Relaxed structures: Cmcm CaAg(010) on Pnma Ru2Si(100)

3 cells of CaAg(010) on 2 of Ru2Si(100), with [100] along [010]; the film is strained by +4.8% and +0.6% in the plane and −2.4% along its normal. The learned potential PET-MAD placed the film on the substrate, for up to three pairs of terminations. DFT then relaxed up to 6 Å on each side of the interface, with the rest of the substrate held and the rest of the film rigid, and the same atoms of each slab alone.

The interface (18 Ag, 18 Ca, 40 Ru and 20 Si atoms), relaxed in r2SCAN+rVV10:
96
Lattice="4.0035 0 0 0 14.7669 0 0 0 40.96" pbc="T T F"
Ru 1.001 6.931 6.675
Ru 1.001 14.314 6.675
Si 1.004 4.574 7.021
Si 1.004 11.957 7.021
Si 3.003 0.693 7.407
Si 3.003 8.076 7.407
Ru 3.003 3.223 7.658
Ru 3.003 10.606 7.658
Ru 3.004 5.752 8.222
Ru 3.004 13.136 8.222
Ru 1.002 1.748 8.395
Ru 1.002 9.131 8.395
Si 1.004 6.795 9.215
Si 1.004 14.179 9.215
Ru 1.001 4.252 9.357
Ru 1.001 11.635 9.357
Ru 3.004 0.477 10.038
Si 3.002 2.966 10.015
Ru 3.004 7.861 10.038
Si 3.002 10.349 10.015
Ru 3.002 5.28 10.867
Ru 3.002 12.664 10.867
Ru 1 2.101 11.036
Ru 1 9.484 11.036
Ru 1.001 6.9 11.797
Ru 1.001 14.283 11.797
Si 1.001 4.414 11.974
Si 1.001 11.797 11.974
Si 3.003 0.722 12.496
Si 3.003 8.105 12.496
Ru 3.003 3.208 12.672
Ru 3.003 10.591 12.672
Ru 3.003 5.815 13.476
Ru 3.003 13.198 13.476
Ru 1.001 1.541 13.668
Ru 1.001 8.984 13.668
Ru 1.001 4.17 14.427
Si 1.001 6.691 14.409
Ru 1.001 11.529 14.493
Si 1.001 14.03 14.71
Si 3.002 2.909 15.073
Si 3.002 10.33 15.155
Ru 3.003 7.854 15.258
Ru 3.002 0.516 15.431
Ru 3.002 5.189 16.037
Ru 3.002 12.658 16.085
Ru 1.001 2.163 16.303
Ru 1.001 9.387 16.386
Ru 1.001 6.698 16.809
Ru 1 14.324 17.215
Si 1 4.39 17.295
Si 1.001 11.882 17.276
Si 3.003 8.207 17.651
Ru 3.002 10.546 17.791
Si 3.002 0.667 17.927
Ru 3.002 3.302 18.086
Ru 3.002 5.973 18.505
Ru 3.002 12.984 18.696
Ru 1 1.95 18.852
Ru 1.001 7.907 18.999
Ca 1 10.464 20.146
Ca 1.001 4.857 20.328
Ca 1 14.473 20.388
Ag 3.002 2.368 20.83
Ag 3.002 7.517 20.93
Ag 3.002 12.376 21.373
Ag 3.002 9.87 22.635
Ag 3.002 0.11 22.735
Ag 3.002 5.011 22.659
Ca 1 2.51 23.308
Ca 1 7.49 23.287
Ca 1 12.345 23.566
Ca 3.002 0.073 25.778
Ca 3.002 4.995 25.778
Ca 3.002 9.918 25.778
Ag 1 2.535 26.544
Ag 1 7.457 26.544
Ag 1 12.379 26.544
Ag 1.001 0.074 28.12
Ag 1.001 4.996 28.12
Ag 1.001 9.918 28.12
Ca 3.002 2.535 28.886
Ca 3.002 7.457 28.886
Ca 3.002 12.379 28.886
Ca 0.996 0.073 31.258
Ca 0.996 4.995 31.258
Ca 0.996 9.917 31.258
Ag 3.002 2.536 32.003
Ag 3.002 7.459 32.003
Ag 3.002 12.381 32.003
Ag 2.999 0.074 33.563
Ag 2.999 4.996 33.563
Ag 2.999 9.919 33.563
Ca 1.001 2.535 34.299
Ca 1.001 7.457 34.299
Ca 1.001 12.379 34.299

The strained slab of Cmcm CaAg(010) alone (18 Ag and 18 Ca atoms), relaxed in r2SCAN+rVV10:
36
Lattice="4.0035 0 0 0 14.7669 0 0 0 28" pbc="T T F"
Ca 0.996 0.11 7.056
Ca 0.996 5.032 7.056
Ca 0.996 9.954 7.056
Ag 2.997 2.571 7.75
Ag 2.997 7.493 7.75
Ag 2.997 12.415 7.75
Ag 2.997 0.11 9.315
Ag 2.997 5.032 9.315
Ag 2.997 9.954 9.315
Ca 0.996 2.571 10.075
Ca 0.996 7.493 10.075
Ca 0.996 12.416 10.075
Ca 3 0.111 12.446
Ca 3 5.033 12.446
Ca 3 9.956 12.446
Ag 0.998 2.572 13.212
Ag 0.998 7.495 13.212
Ag 0.998 12.417 13.212
Ag 0.999 0.111 14.789
Ag 0.999 5.034 14.789
Ag 0.999 9.956 14.789
Ca 3.001 2.572 15.554
Ca 3.001 7.495 15.554
Ca 3.001 12.417 15.554
Ca 0.994 0.11 17.926
Ca 0.994 5.033 17.926
Ca 0.994 9.955 17.926
Ag 3 2.574 18.672
Ag 3 7.496 18.672
Ag 3 12.419 18.672
Ag 2.997 0.112 20.231
Ag 2.997 5.034 20.231
Ag 2.997 9.956 20.231
Ca 0.999 2.572 20.968
Ca 0.999 7.495 20.968
Ca 0.999 12.417 20.968

The interface (18 Ag, 18 Ca, 40 Ru and 20 Si atoms), relaxed in r2SCAN+rVV10:
96
Lattice="4.0035 0 0 0 14.7669 0 0 0 40.96" pbc="T T F"
Ru 0.998 2.306 6.579
Ru 0.998 9.689 6.579
Ru 1 7.135 7.042
Ru 1 14.519 7.042
Si 1.001 4.743 7.328
Si 1.001 12.126 7.328
Si 3.002 0.723 7.793
Ru 3.001 3.231 7.776
Si 3.002 8.107 7.793
Ru 3.001 10.615 7.776
Ru 3.003 5.763 8.589
Ru 3.003 13.147 8.589
Ru 1.002 1.631 8.97
Ru 1.002 9.014 8.97
Ru 1 4.223 9.704
Ru 1 11.606 9.704
Si 1.002 6.678 9.768
Si 1.002 14.062 9.768
Si 3.003 2.928 10.269
Si 3.003 10.312 10.269
Ru 3.004 0.464 10.485
Ru 3.004 7.847 10.485
Ru 3.002 5.245 11.258
Ru 3.002 12.628 11.258
Ru 1.001 2.142 11.5
Ru 1.001 9.525 11.5
Ru 1.001 6.9 12.235
Ru 1.001 14.283 12.235
Si 1.001 4.414 12.412
Si 1.001 11.797 12.412
Si 3.003 0.722 12.934
Si 3.003 8.105 12.934
Ru 3.003 3.208 13.11
Ru 3.003 10.591 13.11
Ru 3.003 5.801 13.892
Ru 3.003 13.18 13.867
Ru 1.001 1.571 14.117
Ru 1.001 8.952 14.116
Ru 1.001 4.152 14.894
Ru 1.001 11.54 14.875
Si 1.001 13.999 15.022
Si 1.001 6.618 15.068
Ru 3.003 0.534 15.648
Si 3.002 2.988 15.572
Si 3.002 10.369 15.551
Ru 3.002 7.924 15.659
Ru 3.002 5.299 16.5
Ru 3.002 12.675 16.451
Ru 1.001 2.078 16.793
Ru 1 9.495 16.801
Ru 1 6.938 17.52
Ru 1 14.274 17.455
Si 1.001 4.377 17.589
Si 1.001 11.811 17.677
Si 3.002 1.009 18.017
Si 3.002 8.477 17.986
Ru 3.002 3.354 18.497
Ru 3.002 10.809 18.5
Ru 3.002 6.209 18.934
Ru 3.002 13.414 18.888
Ca 1 9.2 20.148
Ca 0.999 0.297 20.323
Ca 0.999 4.751 20.583
Ag 2.999 11.924 21.093
Ag 3 2.424 21.166
Ag 3.001 7.117 21.434
Ag 3 14.557 22.626
Ag 3 9.618 22.7
Ag 3 4.698 22.921
Ca 0.997 12.12 23.366
Ca 0.998 2.225 23.563
Ca 0.998 7.204 23.638
Ca 2.999 4.724 25.893
Ca 2.999 9.647 25.893
Ca 2.999 14.569 25.893
Ag 0.997 2.264 26.658
Ag 0.997 7.186 26.658
Ag 0.997 12.108 26.658
Ag 0.997 4.725 28.235
Ag 0.997 9.647 28.235
Ag 0.997 14.569 28.235
Ca 2.999 2.264 29.001
Ca 2.999 7.186 29.001
Ca 2.999 12.108 29.001
Ca 0.993 4.724 31.372
Ca 0.993 9.646 31.372
Ca 0.993 14.569 31.372
Ag 2.999 2.265 32.118
Ag 2.999 7.188 32.118
Ag 2.999 12.11 32.118
Ag 2.995 4.725 33.678
Ag 2.995 9.648 33.678
Ag 2.995 14.57 33.678
Ca 0.997 2.264 34.414
Ca 0.997 7.186 34.414
Ca 0.997 12.108 34.414

The interface (18 Ag, 18 Ca, 40 Ru and 20 Si atoms), relaxed in r2SCAN+rVV10:
96
Lattice="4.0035 0 0 0 14.7669 0 0 0 40.96" pbc="T T F"
Si 3.002 3.054 6.678
Si 3.002 10.437 6.678
Ru 3.001 0.501 6.791
Ru 3.001 7.884 6.791
Ru 3.001 5.357 7.332
Ru 3.001 12.741 7.332
Ru 1.001 2.097 7.523
Ru 1.001 9.481 7.523
Ru 1.003 6.923 8.134
Ru 1.003 14.306 8.134
Si 1.001 4.448 8.485
Si 1.001 11.831 8.485
Si 3.003 0.731 9.09
Si 3.003 8.114 9.09
Ru 3.001 3.228 9.167
Ru 3.001 10.611 9.167
Ru 3.002 5.825 9.926
Ru 3.002 13.208 9.926
Ru 1.001 1.563 10.091
Ru 1.001 8.946 10.091
Ru 1.001 4.193 10.897
Ru 1.001 11.576 10.897
Si 1.002 6.654 11.095
Si 1.002 14.037 11.095
Si 3.003 2.97 11.589
Si 3.003 10.353 11.589
Ru 3.003 0.484 11.766
Ru 3.003 7.867 11.766
Ru 3.003 5.261 12.569
Ru 3.003 12.644 12.569
Ru 1.001 2.123 12.717
Ru 1.001 9.506 12.717
Ru 1.001 6.896 13.532
Ru 1.001 14.285 13.541
Si 1.001 4.41 13.679
Si 1.001 11.784 13.695
Si 3.002 0.731 14.213
Si 3.002 8.12 14.187
Ru 3.002 3.192 14.362
Ru 3.002 10.554 14.396
Ru 3.002 5.835 15.207
Ru 3.002 13.184 15.206
Ru 1.001 1.603 15.371
Ru 1.001 8.933 15.387
Ru 1 4.171 16.134
Si 1.001 14.08 16.148
Si 1 6.667 16.244
Ru 1.001 11.529 16.169
Si 3.002 2.869 16.747
Si 3.002 10.242 16.782
Ru 3.002 0.483 17.127
Ru 3.002 7.815 17.261
Ru 3.002 5.224 17.756
Ru 3.002 12.689 17.793
Ru 1 9.435 18.022
Ru 1 2.103 18.055
Ru 1 14.247 18.542
Si 1 4.405 18.698
Ru 1 6.917 18.69
Si 1 11.749 18.66
Ca 3.001 0.828 20.243
Ca 3.002 10.133 20.219
Ca 3.001 5.683 20.653
Ag 0.999 3.125 20.996
Ag 0.999 12.941 21.027
Ag 0.999 8.056 21.181
Ag 0.999 0.652 22.653
Ag 0.999 10.52 22.672
Ag 0.999 5.562 22.869
Ca 3 12.979 23.396
Ca 3.001 3.077 23.473
Ca 3.001 8.093 23.544
Ca 0.999 0.672 25.852
Ca 0.999 5.594 25.852
Ca 0.999 10.516 25.852
Ag 3 3.133 26.618
Ag 3 8.055 26.618
Ag 3 12.978 26.618
Ag 3.001 0.672 28.195
Ag 3.001 5.594 28.195
Ag 3.001 10.517 28.195
Ca 0.999 3.133 28.961
Ca 0.999 8.055 28.961
Ca 0.999 12.978 28.961
Ca 2.996 0.671 31.332
Ca 2.996 5.593 31.332
Ca 2.996 10.516 31.332
Ag 0.999 3.135 32.078
Ag 0.999 8.057 32.078
Ag 0.999 12.979 32.078
Ag 0.996 0.672 33.638
Ag 0.996 5.595 33.638
Ag 0.996 10.517 33.638
Ca 3.001 3.133 34.374
Ca 3.001 8.055 34.374
Ca 3.001 12.978 34.374
